Relaxed structures from a DFT study of Mg on Rh's site at the 1/2⟨110⟩ 60° dislocation in Rh (Fm-3m)

They can include metastable forms and reference structures, such as a clean host or a free molecule. Learned potentials proposed many of the starting structures, and made any amorphous part.

The defect in the dipole's cell (MgRh629), relaxed in PBEsol with the first 420 atoms held:
630
Lattice="40.6923 0 -0.6684 1.2043 26.2167 0.6924 0 0 8.0214" pbc="T T T"
Rh 19.523 1.009 -0.283
Rh 39.639 9.877 -0.299
Rh 21.156 3.115 -0.21
Rh 22.783 5.244 -0.15
Rh 38.204 7.618 -0.202
Rh 35.098 9.699 -0.171
Rh 27.461 5.187 -0.125
Rh 32.133 5.243 -0.098
Rh 36.815 5.379 -0.078
Rh 24.398 7.395 -0.107
Rh 29.011 7.377 -0.102
Rh 19.806 7.525 -0.113
Rh 33.62 7.463 -0.122
Rh 25.966 9.565 -0.075
Rh 30.534 9.587 -0.102
Rh 21.406 9.667 -0.066
Rh 40.088 3.338 0.003
Rh 22.964 11.813 -0.026
Rh 24.514 13.964 0.006
Rh 2.021 7.829 0.24
Rh 22.22 22.829 0.285
Rh 0.868 5.543 0.703
Rh 2.701 1.299 0.774
Rh 7.524 1.367 0.937
Rh 4.237 3.482 0.891
Rh 17.13 1.117 1.041
Rh 12.33 1.321 1.006
Rh 9.119 3.534 1.036
Rh 40.47 7.722 1.049
Rh 21.91 0.917 1.071
Rh 23.523 3.05 1.142
Rh 18.78 3.206 1.115
Rh 13.991 3.427 1.091
Rh 5.761 5.64 1.101
Rh 37.373 9.78 1.11
Rh 25.124 5.201 1.198
Rh 29.797 5.202 1.227
Rh 20.435 5.313 1.179
Rh 34.471 5.305 1.249
Rh 15.682 5.508 1.171
Rh 10.679 5.668 1.161
Rh 22.096 7.448 1.227
Rh 26.704 7.371 1.234
Rh 31.317 7.41 1.23
Rh 35.918 7.533 1.186
Rh 17.535 7.624 1.223
Rh 13.092 7.872 1.235
Rh 32.817 9.634 1.207
Rh 39.172 5.462 1.281
Rh 8.712 7.89 1.279
Rh 23.683 9.601 1.267
Rh 28.251 9.561 1.252
Rh 19.139 9.757 1.275
Rh 14.644 9.988 1.295
Rh 10.167 10.113 1.344
Rh 25.233 11.763 1.299
Rh 20.701 11.896 1.32
Rh 16.198 12.118 1.341
Rh 4.257 7.856 1.431
Rh 5.706 10.07 1.444
Rh 7.198 12.293 1.428
Rh 11.697 12.292 1.371
Rh 22.263 14.033 1.359
Rh 17.765 14.255 1.383
Rh 13.247 14.443 1.402
Rh 8.709 14.504 1.432
Rh 19.325 16.389 1.43
Rh 14.805 16.59 1.442
Rh 2.382 25.305 1.436
Rh 2.685 12.212 1.54
Rh 4.172 14.444 1.496
Rh 5.676 16.668 1.478
Rh 10.244 16.691 1.451
Rh 20.916 18.511 1.486
Rh 16.405 18.732 1.489
Rh 7.199 18.879 1.478
Rh 11.812 18.861 1.483
Rh 18.137 20.854 1.539
Rh 4.077 21.012 1.474
Rh 13.427 21.012 1.526
Rh 8.749 21.069 1.501
Rh 5.6 23.218 1.488
Rh 7.151 25.407 1.544
Rh 1.209 9.975 1.613
Rh 19.818 22.943 1.608
Rh 15.054 23.141 1.586
Rh 10.326 23.24 1.551
Rh 11.919 25.398 1.622
Rh 21.478 25.03 1.687
Rh 16.687 25.248 1.658
Rh 0.304 1.219 2.051
Rh 1.797 3.434 2.077
Rh 5.11 1.342 2.204
Rh 9.931 1.367 2.315
Rh 6.673 3.512 2.323
Rh 3.327 5.594 2.303
Rh 41.111 12.137 2.288
Rh 19.523 1.009 2.391
Rh 14.732 1.227 2.363
Rh 16.392 3.313 2.441
Rh 11.568 3.517 2.406
Rh 39.639 9.877 2.374
Rh 21.156 3.115 2.464
Rh 22.783 5.244 2.524
Rh 27.461 5.187 2.549
Rh 18.073 5.403 2.511
Rh 13.223 5.612 2.504
Rh 8.193 5.663 2.482
Rh 38.204 7.618 2.472
Rh 35.098 9.699 2.502
Rh 32.133 5.243 2.576
Rh 36.815 5.379 2.596
Rh 24.398 7.395 2.567
Rh 29.011 7.377 2.572
Rh 19.806 7.525 2.561
Rh 33.62 7.463 2.552
Rh 15.296 7.746 2.563
Rh 10.905 7.923 2.589
Rh 25.966 9.565 2.599
Rh 30.534 9.587 2.572
Rh 21.406 9.667 2.608
Rh 16.886 9.868 2.619
Rh 22.964 11.813 2.648
Rh 40.088 3.338 2.677
Rh 6.492 7.859 2.666
Rh 7.936 10.096 2.723
Rh 12.404 10.082 2.652
Rh 18.446 12.002 2.666
Rh 13.949 12.223 2.691
Rh 9.446 12.31 2.731
Rh 24.514 13.964 2.68
Rh 20.013 14.139 2.709
Rh 15.511 14.36 2.73
Rh 4.946 12.263 2.812
Rh 6.442 14.485 2.795
Rh 10.978 14.492 2.751
Rh 21.568 16.268 2.755
Rh 17.072 16.499 2.775
Rh 3.393 16.621 2.843
Rh 7.96 16.694 2.798
Rh 12.528 16.655 2.783
Rh 18.676 18.633 2.826
Rh 4.893 18.845 2.82
Rh 14.114 18.809 2.823
Rh 9.506 18.885 2.816
Rh 6.413 21.054 2.822
Rh 3.238 23.165 2.794
Rh 4.764 25.371 2.82
Rh 2.021 7.829 2.913
Rh 3.464 10.04 2.855
Rh 1.901 14.385 2.884
Rh 20.527 20.749 2.879
Rh 15.775 20.943 2.871
Rh 11.086 21.055 2.852
Rh 17.43 23.051 2.935
Rh 7.963 23.243 2.859
Rh 12.687 23.206 2.908
Rh 9.538 25.418 2.928
Rh 22.22 22.829 2.959
Rh 19.08 25.14 3.009
Rh 14.3 25.339 2.979
Rh 2.701 1.299 3.447
Rh 0.868 5.543 3.376
Rh 7.524 1.367 3.611
Rh 4.237 3.482 3.565
Rh 21.91 0.917 3.744
Rh 17.13 1.117 3.714
Rh 12.33 1.321 3.679
Rh 9.119 3.534 3.71
Rh 40.47 7.722 3.722
Rh 23.523 3.05 3.816
Rh 18.78 3.206 3.788
Rh 13.991 3.427 3.765
Rh 15.682 5.508 3.845
Rh 5.761 5.64 3.775
Rh 10.679 5.668 3.835
Rh 37.373 9.78 3.784
Rh 25.124 5.201 3.871
Rh 29.797 5.202 3.901
Rh 20.435 5.313 3.852
Rh 34.471 5.305 3.923
Rh 22.096 7.448 3.901
Rh 26.704 7.371 3.908
Rh 31.317 7.41 3.904
Rh 35.918 7.533 3.86
Rh 17.535 7.624 3.897
Rh 13.092 7.872 3.909
Rh 23.683 9.601 3.941
Rh 28.251 9.561 3.926
Rh 32.817 9.634 3.881
Rh 19.139 9.757 3.949
Rh 39.172 5.462 3.955
Rh 8.712 7.89 3.953
Rh 14.644 9.988 3.969
Rh 10.167 10.113 4.018
Rh 25.233 11.763 3.972
Rh 20.7 11.896 3.994
Rh 16.198 12.118 4.015
Rh 11.697 12.292 4.044
Rh 22.263 14.033 4.033
Rh 4.257 7.856 4.105
Rh 5.706 10.07 4.117
Rh 7.198 12.293 4.102
Rh 17.765 14.255 4.057
Rh 13.247 14.443 4.076
Rh 8.709 14.504 4.106
Rh 19.325 16.389 4.104
Rh 14.805 16.59 4.116
Rh 10.244 16.691 4.125
Rh 4.077 21.012 4.148
Rh 2.382 25.305 4.11
Rh 2.685 12.212 4.213
Rh 4.172 14.444 4.17
Rh 5.676 16.668 4.152
Rh 20.916 18.511 4.16
Rh 16.405 18.732 4.162
Rh 7.199 18.879 4.152
Rh 11.812 18.861 4.156
Rh 18.137 20.854 4.213
Rh 13.427 21.012 4.2
Rh 8.749 21.069 4.175
Rh 5.6 23.218 4.161
Rh 10.326 23.24 4.225
Rh 7.151 25.407 4.217
Rh 1.209 9.975 4.286
Rh 19.818 22.943 4.282
Rh 15.054 23.141 4.26
Rh 16.687 25.248 4.332
Rh 11.919 25.398 4.295
Rh 21.478 25.03 4.36
Rh 0.304 1.219 4.725
Rh 1.797 3.434 4.751
Rh 5.11 1.342 4.877
Rh 14.732 1.227 5.036
Rh 9.931 1.367 4.989
Rh 6.672 3.512 4.996
Rh 3.327 5.594 4.977
Rh 39.639 9.877 5.048
Rh 41.111 12.137 4.962
Rh 19.523 1.009 5.065
Rh 21.156 3.115 5.138
Rh 16.392 3.313 5.115
Rh 11.568 3.517 5.079
Rh 38.204 7.618 5.146
Rh 22.783 5.244 5.198
Rh 27.461 5.187 5.223
Rh 32.133 5.243 5.25
Rh 18.073 5.403 5.184
Rh 13.223 5.612 5.177
Rh 8.193 5.663 5.156
Rh 24.398 7.395 5.241
Rh 29.011 7.377 5.246
Rh 19.806 7.525 5.234
Rh 33.62 7.463 5.226
Rh 15.296 7.746 5.237
Rh 30.534 9.587 5.246
Rh 35.098 9.699 5.176
Rh 40.088 3.338 5.35
Rh 36.815 5.379 5.27
Rh 6.492 7.859 5.34
Rh 10.905 7.923 5.263
Rh 25.966 9.565 5.272
Rh 21.406 9.667 5.282
Rh 16.886 9.868 5.293
Rh 12.404 10.082 5.325
Rh 22.964 11.813 5.321
Rh 18.446 12.002 5.34
Rh 7.936 10.096 5.397
Rh 13.949 12.223 5.365
Rh 9.446 12.31 5.404
Rh 24.514 13.964 5.353
Rh 20.013 14.139 5.382
Rh 15.511 14.36 5.403
Rh 10.978 14.492 5.425
Rh 21.568 16.268 5.429
Rh 17.072 16.499 5.448
Rh 3.464 10.04 5.529
Rh 4.946 12.263 5.486
Rh 6.442 14.485 5.469
Rh 3.393 16.621 5.517
Rh 7.96 16.694 5.472
Rh 12.528 16.655 5.456
Rh 18.676 18.633 5.5
Rh 4.893 18.845 5.494
Rh 14.114 18.809 5.497
Rh 9.506 18.885 5.49
Rh 15.775 20.943 5.544
Rh 6.413 21.054 5.496
Rh 11.086 21.055 5.526
Rh 3.238 23.165 5.468
Rh 7.963 23.243 5.533
Rh 4.764 25.371 5.494
Rh 2.021 7.829 5.587
Rh 1.901 14.385 5.557
Rh 20.527 20.749 5.552
Rh 22.22 22.829 5.633
Rh 17.43 23.051 5.608
Rh 12.687 23.206 5.582
Rh 9.538 25.418 5.602
Rh 19.08 25.14 5.682
Rh 14.3 25.339 5.653
Rh 0.868 5.543 6.05
Rh 2.701 1.299 6.121
Rh 4.237 3.482 6.239
Rh 7.524 1.367 6.284
Rh 21.91 0.917 6.418
Rh 17.13 1.117 6.388
Rh 12.33 1.321 6.353
Rh 13.991 3.427 6.438
Rh 9.119 3.534 6.383
Rh 5.761 5.64 6.449
Rh 40.47 7.722 6.396
Rh 23.523 3.05 6.489
Rh 18.78 3.206 6.462
Rh 25.124 5.201 6.545
Rh 20.435 5.313 6.526
Rh 15.682 5.508 6.518
Rh 10.679 5.668 6.509
Rh 35.918 7.533 6.533
Rh 37.373 9.78 6.457
Rh 29.797 5.202 6.575
Rh 34.471 5.305 6.596
Rh 39.172 5.462 6.629
Rh 22.096 7.448 6.574
Rh 26.704 7.371 6.581
Rh 31.317 7.41 6.577
Rh 17.535 7.624 6.571
Rh 8.712 7.89 6.627
Rh 13.092 7.872 6.583
Rh 23.683 9.601 6.614
Rh 28.251 9.561 6.599
Rh 32.817 9.634 6.554
Rh 19.139 9.757 6.622
Rh 14.644 9.988 6.643
Rh 25.233 11.763 6.646
Rh 10.167 10.113 6.691
Rh 20.701 11.896 6.667
Rh 16.198 12.118 6.689
Rh 11.697 12.292 6.718
Rh 22.263 14.033 6.706
Rh 17.765 14.255 6.731
Rh 4.257 7.856 6.778
Rh 5.706 10.071 6.791
Rh 7.198 12.293 6.775
Rh 4.172 14.444 6.843
Rh 13.247 14.443 6.75
Rh 8.709 14.504 6.78
Rh 19.325 16.389 6.778
Rh 14.805 16.59 6.79
Rh 5.676 16.668 6.826
Rh 10.244 16.691 6.799
Rh 20.916 18.511 6.834
Rh 16.405 18.732 6.836
Rh 7.199 18.879 6.826
Rh 11.812 18.861 6.83
Rh 4.077 21.012 6.821
Rh 8.749 21.069 6.848
Rh 5.6 23.218 6.835
Rh 2.382 25.305 6.784
Rh 2.685 12.212 6.887
Rh 18.137 20.854 6.886
Rh 13.427 21.012 6.874
Rh 15.054 23.141 6.934
Rh 10.326 23.24 6.898
Rh 7.151 25.407 6.891
Rh 1.209 9.975 6.96
Rh 19.818 22.943 6.956
Rh 21.478 25.03 7.035
Rh 16.687 25.248 7.006
Rh 11.919 25.398 6.969
Rh 0.304 1.219 7.398
Rh 1.797 3.434 7.424
Rh 5.11 1.342 7.551
Rh 41.111 12.137 7.635
Rh 14.732 1.227 7.71
Rh 9.931 1.367 7.662
Rh 6.672 3.512 7.67
Rh 3.327 5.594 7.651
Rh 16.392 3.313 7.788
Rh 11.568 3.517 7.753
Rh 8.193 5.663 7.829
Rh 18.073 5.403 7.858
Rh 13.223 5.612 7.851
Rh 15.296 7.746 7.911
Rh 10.905 7.924 7.936
Rh 6.492 7.859 8.014
Rh 16.886 9.868 7.967
Rh 12.404 10.082 7.999
Rh 18.446 12.002 8.014
Rh 13.949 12.223 8.038
Rh 7.936 10.096 8.07
Rh 9.446 12.31 8.078
Rh 20.013 14.139 8.057
Rh 15.511 14.36 8.078
Rh 6.442 14.485 8.143
Rh 10.978 14.492 8.1
Rh 21.568 16.268 8.102
Rh 17.072 16.499 8.123
Rh 7.96 16.694 8.146
Rh 12.528 16.655 8.131
Rh 3.238 23.165 8.142
Rh 3.464 10.04 8.202
Rh 4.946 12.263 8.16
Rh 1.901 14.385 8.232
Rh 3.393 16.621 8.191
Rh 18.676 18.633 8.174
Rh 4.893 18.845 8.168
Rh 14.114 18.809 8.171
Rh 9.506 18.885 8.164
Rh 20.527 20.749 8.227
Rh 15.775 20.943 8.219
Rh 6.413 21.054 8.171
Rh 11.086 21.055 8.2
Rh 7.963 23.243 8.207
Rh 4.764 25.371 8.168
Rh 17.43 23.051 8.283
Rh 12.687 23.206 8.256
Rh 14.3 25.339 8.327
Rh 9.538 25.418 8.276
Rh 19.08 25.14 8.357
Rh 24.289 0.86 -0.247
Rh 29.056 0.851 -0.168
Rh 25.885 3.017 -0.176
Rh 36.58 11.947 -0.235
Rh 33.527 14.042 -0.166
Rh 33.825 0.949 -0.055
Rh 30.611 3.036 -0.11
Rh 35.336 3.162 -0.055
Rh 27.502 11.751 -0.056
Rh 32.039 11.81 -0.121
Rh 29.015 13.965 -0.053
Rh 38.601 1.126 0.008
Rh 26.044 16.14 0.033
Rh 23.12 18.384 0.141
Rh 27.497 18.365 0.098
Rh 25.515 20.588 0.212
Rh 30.396 20.609 0.252
Rh 27.083 22.723 0.335
Rh 23.877 24.936 0.37
Rh 28.682 24.89 0.435
Rh 31.944 22.78 0.487
Rh 33.506 24.948 0.611
Rh 35.395 20.705 0.737
Rh 36.821 22.919 0.717
Rh 38.308 25.133 0.707
Rh 40.098 20.877 0.792
Rh 41.568 23.093 0.767
Rh 40.325 14.305 0.941
Rh 38.7 18.638 0.905
Rh 38.846 12.043 1.03
Rh 37.265 16.379 1.001
Rh 26.669 0.841 1.118
Rh 35.794 14.115 1.092
Rh 34.19 18.433 1.104
Rh 31.448 0.882 1.235
Rh 28.247 3.012 1.192
Rh 34.31 11.87 1.165
Rh 31.267 13.987 1.237
Rh 32.749 16.205 1.195
Rh 36.21 1.032 1.315
Rh 32.972 3.09 1.258
Rh 37.708 3.246 1.307
Rh 29.769 11.77 1.254
Rh 26.765 13.944 1.319
Rh 28.275 16.159 1.327
Rh 23.807 16.172 1.398
Rh 29.715 18.399 1.389
Rh 1.113 16.556 1.547
Rh 25.305 18.33 1.461
Rh 2.591 18.791 1.498
Rh 22.981 20.643 1.547
Rh 27.982 20.594 1.571
Rh 24.636 22.74 1.643
Rh 32.876 20.653 1.732
Rh 29.525 22.738 1.721
Rh 26.275 24.892 1.731
Rh 31.089 24.917 1.849
Rh 34.407 22.805 1.986
Rh 35.903 25.032 2.006
Rh 37.754 20.793 2.121
Rh 39.2 23.012 2.081
Rh 40.693 25.224 2.072
Rh 40.988 18.721 2.194
Rh 38.06 14.209 2.348
Rh 39.531 16.474 2.268
Rh 36.43 18.539 2.32
Rh 24.289 0.86 2.427
Rh 36.58 11.947 2.439
Rh 35.004 16.282 2.428
Rh 29.062 0.839 2.506
Rh 25.885 3.016 2.498
Rh 33.527 14.041 2.51
Rh 33.826 0.946 2.618
Rh 30.609 3.036 2.564
Rh 35.336 3.162 2.619
Rh 27.502 11.751 2.617
Rh 32.039 11.809 2.554
Rh 29.014 13.962 2.622
Rh 30.507 16.183 2.604
Rh 31.957 18.401 2.613
Rh 38.6 1.125 2.682
Rh 26.044 16.14 2.706
Rh 23.12 18.384 2.814
Rh 27.498 18.356 2.771
Rh 1.742 20.95 2.805
Rh 25.531 20.589 2.888
Rh 30.445 20.611 2.931
Rh 27.079 22.731 3.01
Rh 23.877 24.936 3.043
Rh 28.675 24.891 3.107
Rh 31.969 22.759 3.16
Rh 33.506 24.946 3.288
Rh 35.361 20.703 3.391
Rh 36.815 22.916 3.39
Rh 41.57 23.093 3.441
Rh 38.302 25.131 3.379
Rh 40.089 20.876 3.467
Rh 40.325 14.306 3.615
Rh 38.702 18.633 3.577
Rh 38.846 12.043 3.704
Rh 37.268 16.375 3.672
Rh 26.67 0.84 3.794
Rh 34.31 11.869 3.839
Rh 35.794 14.118 3.765
Rh 34.189 18.419 3.797
Rh 31.449 0.881 3.91
Rh 28.247 3.012 3.863
Rh 32.972 3.09 3.931
Rh 29.769 11.77 3.928
Rh 31.266 13.99 3.911
Rh 32.745 16.216 3.868
Rh 36.209 1.032 3.987
Rh 37.708 3.246 3.981
Rh 26.765 13.944 3.993
Rh 28.276 16.158 4
Rh 23.807 16.173 4.072
Rh 25.305 18.331 4.135
Rh 29.718 18.398 4.056
Rh 1.113 16.555 4.221
Rh 2.591 18.791 4.172
Rh 22.982 20.643 4.218
Rh 27.985 20.593 4.229
Rh 24.635 22.741 4.317
Rh 32.883 20.647 4.408
Rh 29.524 22.743 4.387
Rh 26.275 24.891 4.407
Rh 31.083 24.923 4.509
Rh 34.406 22.796 4.685
Rh 35.901 25.029 4.68
Rh 40.694 25.223 4.746
Rh 37.758 20.794 4.785
Rh 39.202 23.013 4.755
Rh 39.531 16.474 4.943
Rh 40.987 18.721 4.868
Rh 38.06 14.211 5.023
Rh 36.435 18.534 4.989
Rh 24.289 0.86 5.101
Rh 36.58 11.948 5.112
Rh 35.009 16.261 5.095
Rh 29.056 0.853 5.18
Rh 25.885 3.017 5.172
Rh 30.611 3.036 5.238
Rh 32.039 11.81 5.227
Rh 33.525 14.04 5.183
Rh 33.825 0.948 5.291
Rh 35.337 3.162 5.293
Rh 27.502 11.751 5.291
Rh 29.013 13.961 5.295
Rh 30.507 16.185 5.281
Rh 31.944 18.413 5.302
Rh 38.601 1.125 5.356
Rh 26.045 16.141 5.38
Rh 27.498 18.362 5.443
Rh 23.12 18.384 5.489
Rh 1.742 20.95 5.477
Rh 25.514 20.589 5.564
Rh 30.396 20.612 5.598
Rh 27.082 22.722 5.683
Rh 23.877 24.936 5.717
Rh 31.944 22.79 5.823
Rh 28.679 24.89 5.782
Rh 33.508 24.944 5.963
Rh 35.4 20.693 6.066
Rh 40.098 20.877 6.14
Rh 36.819 22.918 6.064
Rh 41.569 23.093 6.115
Rh 38.309 25.133 6.051
Rh 40.325 14.305 6.289
Rh 37.265 16.378 6.349
Rh 38.701 18.639 6.252
Rh 38.846 12.043 6.378
Rh 35.794 14.113 6.439
Rh 34.215 18.387 6.446
Rh 26.671 0.839 6.467
Rh 28.248 3.012 6.538
Rh 34.31 11.869 6.513
Rh 32.746 16.224 6.541
Rh 31.445 0.879 6.582
Rh 32.972 3.089 6.605
Rh 29.769 11.77 6.602
Rh 31.267 13.988 6.582
Rh 36.206 1.029 6.662
Rh 37.707 3.245 6.655
Rh 26.765 13.944 6.667
Rh 23.807 16.173 6.746
Rh 28.274 16.16 6.673
Rh 29.718 18.398 6.735
Rh 25.307 18.33 6.808
Rh 2.591 18.791 6.846
Rh 1.113 16.555 6.894
Rh 22.984 20.644 6.894
Rh 28.003 20.592 6.91
Rh 24.638 22.742 6.991
Mg 32.901 20.636 7.08
Rh 29.543 22.744 7.065
Rh 26.275 24.891 7.08
Rh 31.098 24.914 7.191
Rh 34.441 22.828 7.349
Rh 39.197 23.01 7.428
Rh 35.921 25.046 7.354
Rh 40.693 25.223 7.42
Rh 40.987 18.722 7.542
Rh 37.748 20.795 7.465
Rh 39.53 16.474 7.616
Rh 38.059 14.212 7.696
Rh 36.43 18.545 7.666
Rh 35.004 16.272 7.781
Rh 30.504 16.171 7.95
Rh 31.94 18.388 7.987
Rh 1.743 20.95 8.152
